Relaxed point defects in VLiMgO4 (I-4)

Each is one defect in a periodic cell, named by the atoms that it adds and removes. Nearby atoms may have rearranged, and its site needn't be the most stable one. Unless it was free, the lattice is the bulk crystal's, which may come from another functional.

One O vacancy (Li12Mg12O47V12), relaxed in r2SCAN+U:
83
Lattice="6.6516 6.6516 4.6284 6.6516 -6.6516 -4.6284 8.8688 -8.8688 -18.5138" pbc="T T T"
Mg 15.385 -13.684 -20.805
Li 15.49 -11.165 -18.619
Li 11.055 -11.007 -18.57
O 16.765 -9.952 -17.587
O 12.41 -9.907 -17.565
O 14.214 -7.78 -17.57
O 18.551 -7.781 -17.505
O 8.846 -8.843 -16.994
Mg 13.289 -11.011 -16.196
Mg 13.281 -6.715 -16.228
Mg 17.701 -6.597 -16.183
O 12.188 -7.597 -14.854
O 9.914 -6.005 -14.936
O 14.324 -5.732 -14.902
O 18.848 -5.734 -14.856
O 16.564 -7.384 -14.797
O 10.076 -10.065 -14.712
O 7.629 -7.605 -14.683
Li 13.07 -4.508 -14.134
V 11.055 -6.732 -13.895
V 15.441 -6.5 -13.854
Li 13.333 -8.85 -13.835
V 19.874 -6.615 -13.801
O 11.878 -5.52 -12.993
O 14.612 -7.622 -12.859
O 7.508 -5.523 -12.869
O 16.227 -5.278 -12.931
O 10.247 -7.781 -12.813
Mg 11.031 -4.398 -11.619
Mg 15.623 -4.009 -11.563
Mg 11.14 -8.937 -11.51
O 14.431 -5.066 -10.356
O 9.957 -5.283 -10.253
O 12.144 -3.469 -10.284
O 5.525 -5.277 -10.245
O 7.785 -3.49 -10.247
Li 11.104 -6.659 -9.309
Li 6.645 -6.623 -9.257
V 8.872 -4.39 -9.273
V 13.275 -4.339 -9.326
Li 11.028 -2.137 -9.256
V 4.48 -4.407 -9.199
Li 15.501 -2.202 -9.065
O 12.461 -5.536 -8.404
O 7.995 -5.49 -8.307
O 9.743 -3.29 -8.281
O 14.093 -3.286 -8.252
O 5.415 -3.382 -8.192
O 12.281 -0.996 -8.175
Mg 8.898 -6.626 -6.995
Mg 8.877 -2.134 -6.966
Mg 13.22 -2.165 -6.922
O 3.278 -3.124 -5.603
O 7.809 -3.093 -5.64
O 12.133 -3.083 -5.596
O 9.984 -1.295 -5.594
O 14.407 -1.318 -5.622
O 5.582 -1.433 -5.519
V 6.639 -6.614 -4.868
Li 9.022 -4.348 -4.858
Li 8.851 0.107 -4.718
V 6.72 -2.302 -4.58
V 11.056 -2.195 -4.607
V 15.502 -2.204 -4.645
O 3.117 -1.113 -3.695
O 10.173 1.156 -3.658
O 5.935 -3.512 -3.635
O 10.178 -3.325 -3.646
O 7.569 -1.149 -3.64
O 11.942 -1.112 -3.633
Mg 6.653 0.033 -2.376
Mg 11.024 0.022 -2.323
O 1.124 -0.914 -1.115
O 12.137 0.992 -1.084
O 5.538 -0.894 -1.042
O 9.866 -0.847 -1.008
O 3.405 0.905 -1.048
O 7.723 0.943 -1.005
V 4.469 0.002 -0.051
V 8.785 0.039 -0.013
Li 11.071 2.192 0
Li 6.633 2.266 -0.012
O 7.96 3.379 0.982
